Relaxed structures from a DFT study of HCl adsorbed on Si-terminated tetragonal MoSi2(112) precovered with 7.3 Si per nm²

They can include metastable forms and reference structures, such as a clean host or a free molecule. Learned potentials proposed many of the starting structures, and made any amorphous part.

A slab (ClHMo24Si69), relaxed in rev-vdW-DF2 with the first 48 atoms held:
95
Lattice="12.8556 0 0 -3.222 9.6417 0 0 0 25" pbc="T T F"
Si 3.178 3.18 6
Si 9.606 3.18 6
Si -0.039 6.394 6
Si 6.389 6.394 6
Si 3.172 9.608 6
Si 9.6 9.608 6
Si 5.609 2.397 6.673
Si 12.036 2.397 6.673
Si 2.392 5.611 6.673
Si 8.82 5.611 6.673
Si -0.825 8.825 6.673
Si 5.603 8.825 6.673
Mo 1.581 1.583 7.321
Mo 8.009 1.583 7.321
Mo 4.793 4.797 7.321
Mo 11.22 4.797 7.321
Mo 1.576 8.011 7.321
Mo 8.004 8.011 7.321
Si 3.982 0.769 7.968
Si 10.41 0.769 7.968
Si 0.765 3.983 7.968
Si 7.193 3.983 7.968
Si 3.977 7.197 7.968
Si 10.404 7.197 7.968
Si 3.196 3.199 8.641
Si 9.624 3.199 8.641
Si -0.02 6.413 8.641
Si 6.407 6.413 8.641
Si 3.191 9.627 8.641
Si 9.619 9.627 8.641
Mo 5.597 2.385 9.289
Mo 12.024 2.385 9.289
Mo 2.38 5.599 9.289
Mo 8.808 5.599 9.289
Mo -0.836 8.813 9.289
Mo 5.591 8.813 9.289
Si 1.57 1.571 9.937
Si 7.997 1.571 9.937
Si 4.781 4.785 9.937
Si 11.209 4.785 9.937
Si 1.564 7.999 9.937
Si 7.992 7.999 9.937
Si 4 0.787 10.609
Si 10.428 0.787 10.609
Si 0.784 4.001 10.609
Si 7.212 4.001 10.609
Si 3.995 7.215 10.609
Si 10.423 7.215 10.609
Mo 3.182 3.187 11.266
Mo 9.606 3.182 11.271
Mo -0.029 6.399 11.329
Mo 6.397 6.403 11.302
Mo 3.18 9.617 11.279
Mo 9.604 9.618 11.278
Si 2.381 5.59 11.929
Si 8.813 5.579 11.944
Si -0.837 8.821 11.905
Si 5.583 8.83 11.908
Si 5.597 2.381 11.954
Si 12.023 2.376 11.953
Si 1.588 1.571 12.537
Si 4.783 4.809 12.548
Si 11.221 4.802 12.54
Si 8.024 8.022 12.474
Si 7.991 1.555 12.562
Si 1.597 8.016 12.65
Mo 3.995 0.801 13.195
Mo 10.432 0.76 13.219
Mo 4.027 7.256 13.223
Mo 10.398 7.259 13.228
Mo 0.822 3.995 13.263
Mo 7.251 4.022 13.289
Si 0.012 0.019 13.835
Si 9.646 3.145 13.784
Si 3.207 3.199 13.781
Si 6.452 6.409 13.833
Si 3.129 9.617 13.847
Si -0.025 6.375 13.919
Si 2.353 5.716 14.537
Si -0.583 8.636 14.475
Si 5.638 8.731 14.549
Si 8.906 5.547 14.623
Si 1.071 1.933 14.999
Si 7.388 1.984 14.982
Si -1.332 4.278 14.996
Si 5.009 4.391 15.013
Si 8.135 8.016 15.012
Si 11.497 1.908 15.329
Si 4.995 1.973 15.313
Si 2.988 0.771 15.95
Si 9.357 0.896 15.923
Si 10.651 6.344 15.977
Si 4.028 6.411 15.997
H 1.953 4.948 16.917
Cl 1.215 4.169 17.697

A slab (ClHMo24Si69), relaxed in rev-vdW-DF2 with the first 48 atoms held:
95
Lattice="12.8556 0 0 -3.222 9.6417 0 0 0 25" pbc="T T F"
Si 3.178 3.18 6
Si 9.606 3.18 6
Si -0.039 6.394 6
Si 6.389 6.394 6
Si 3.172 9.608 6
Si 9.6 9.608 6
Si 5.609 2.397 6.673
Si 12.036 2.397 6.673
Si 2.392 5.611 6.673
Si 8.82 5.611 6.673
Si -0.825 8.825 6.673
Si 5.603 8.825 6.673
Mo 1.581 1.583 7.321
Mo 8.009 1.583 7.321
Mo 4.793 4.797 7.321
Mo 11.22 4.797 7.321
Mo 1.576 8.011 7.321
Mo 8.004 8.011 7.321
Si 3.982 0.769 7.968
Si 10.41 0.769 7.968
Si 0.765 3.983 7.968
Si 7.193 3.983 7.968
Si 3.977 7.197 7.968
Si 10.404 7.197 7.968
Si 3.196 3.199 8.641
Si 9.624 3.199 8.641
Si -0.02 6.413 8.641
Si 6.407 6.413 8.641
Si 3.191 9.627 8.641
Si 9.619 9.627 8.641
Mo 5.597 2.385 9.289
Mo 12.024 2.385 9.289
Mo 2.38 5.599 9.289
Mo 8.808 5.599 9.289
Mo -0.836 8.813 9.289
Mo 5.591 8.813 9.289
Si 1.57 1.571 9.937
Si 7.997 1.571 9.937
Si 4.781 4.785 9.937
Si 11.209 4.785 9.937
Si 1.564 7.999 9.937
Si 7.992 7.999 9.937
Si 4 0.787 10.609
Si 10.428 0.787 10.609
Si 0.784 4.001 10.609
Si 7.212 4.001 10.609
Si 3.995 7.215 10.609
Si 10.423 7.215 10.609
Mo 3.182 3.186 11.268
Mo 9.605 3.183 11.27
Mo -0.029 6.4 11.331
Mo 6.4 6.401 11.299
Mo 3.178 9.618 11.278
Mo 9.604 9.619 11.28
Si 2.381 5.59 11.937
Si 8.813 5.58 11.944
Si -0.838 8.821 11.908
Si 5.582 8.83 11.906
Si 5.597 2.379 11.956
Si 12.022 2.378 11.951
Si 1.589 1.574 12.534
Si 4.78 4.812 12.547
Si 11.22 4.801 12.539
Si 8.023 8.022 12.474
Si 7.989 1.552 12.562
Si 1.601 8.015 12.651
Mo 3.994 0.795 13.199
Mo 10.43 0.761 13.213
Mo 4.031 7.256 13.216
Mo 10.398 7.259 13.231
Mo 0.822 3.994 13.264
Mo 7.25 4.024 13.29
Si 0.005 0.016 13.838
Si 9.639 3.142 13.783
Si 3.214 3.202 13.786
Si 6.444 6.411 13.831
Si -0.027 6.38 13.917
Si 3.126 9.609 13.857
Si 2.318 5.728 14.547
Si -0.59 8.642 14.482
Si 5.64 8.736 14.539
Si 8.897 5.553 14.625
Si 1.06 1.931 14.982
Si 7.396 1.978 14.981
Si -1.35 4.279 14.986
Si 5.076 4.325 14.997
Si 8.128 8.012 15.017
Si 5.004 1.929 15.325
Si 11.483 1.905 15.327
Si 9.349 0.881 15.939
Si 4.075 6.321 15.916
Si 2.974 0.78 15.954
Si 10.642 6.345 15.977
H 3.447 7.97 17.056
Cl 2.788 9.114 17.431

A slab (ClHMo24Si69), relaxed in rev-vdW-DF2 with the first 48 atoms held:
95
Lattice="12.8556 0 0 -3.222 9.6417 0 0 0 25" pbc="T T F"
Si 3.178 3.18 6
Si 9.606 3.18 6
Si -0.039 6.394 6
Si 6.389 6.394 6
Si 3.172 9.608 6
Si 9.6 9.608 6
Si 5.609 2.397 6.673
Si 12.036 2.397 6.673
Si 2.392 5.611 6.673
Si 8.82 5.611 6.673
Si -0.825 8.825 6.673
Si 5.603 8.825 6.673
Mo 1.581 1.583 7.321
Mo 8.009 1.583 7.321
Mo 4.793 4.797 7.321
Mo 11.22 4.797 7.321
Mo 1.576 8.011 7.321
Mo 8.004 8.011 7.321
Si 3.982 0.769 7.968
Si 10.41 0.769 7.968
Si 0.765 3.983 7.968
Si 7.193 3.983 7.968
Si 3.977 7.197 7.968
Si 10.404 7.197 7.968
Si 3.196 3.199 8.641
Si 9.624 3.199 8.641
Si -0.02 6.413 8.641
Si 6.407 6.413 8.641
Si 3.191 9.627 8.641
Si 9.619 9.627 8.641
Mo 5.597 2.385 9.289
Mo 12.024 2.385 9.289
Mo 2.38 5.599 9.289
Mo 8.808 5.599 9.289
Mo -0.836 8.813 9.289
Mo 5.591 8.813 9.289
Si 1.57 1.571 9.937
Si 7.997 1.571 9.937
Si 4.781 4.785 9.937
Si 11.209 4.785 9.937
Si 1.564 7.999 9.937
Si 7.992 7.999 9.937
Si 4 0.787 10.609
Si 10.428 0.787 10.609
Si 0.784 4.001 10.609
Si 7.212 4.001 10.609
Si 3.995 7.215 10.609
Si 10.423 7.215 10.609
Mo 3.181 3.187 11.265
Mo 9.607 3.183 11.271
Mo -0.029 6.398 11.328
Mo 6.397 6.401 11.294
Mo 3.179 9.619 11.275
Mo 9.604 9.618 11.281
Si 2.38 5.593 11.94
Si 8.815 5.579 11.949
Si -0.837 8.821 11.905
Si 5.582 8.831 11.916
Si 5.599 2.382 11.953
Si 12.022 2.375 11.958
Si 1.589 1.569 12.54
Si 4.78 4.809 12.541
Si 11.219 4.802 12.541
Si 8.022 8.021 12.472
Si 7.994 1.555 12.559
Si 1.599 8.014 12.653
Mo 3.998 0.802 13.19
Mo 10.431 0.761 13.215
Mo 4.025 7.256 13.214
Mo 10.403 7.256 13.229
Mo 0.828 3.993 13.274
Mo 7.248 4.025 13.285
Si 0.006 0.005 13.843
Si 3.214 3.199 13.777
Si 9.64 3.15 13.791
Si 6.432 6.407 13.82
Si 3.132 9.616 13.844
Si -0.019 6.37 13.914
Si -0.559 8.63 14.469
Si 8.848 5.596 14.634
Si 2.369 5.694 14.57
Si 5.636 8.708 14.575
Si 1.086 1.902 14.996
Si 7.381 1.993 14.972
Si -1.308 4.229 14.972
Si 5.017 4.395 15.01
Si 8.087 8.009 15.01
Si 11.506 1.873 15.345
Si 4.992 1.97 15.308
Si 9.346 0.906 15.905
Si 10.684 6.286 15.91
Si 3.003 0.749 15.959
Si 4.041 6.41 16.005
H -2.508 8.059 17.454
Cl -2.86 9.154 18.124
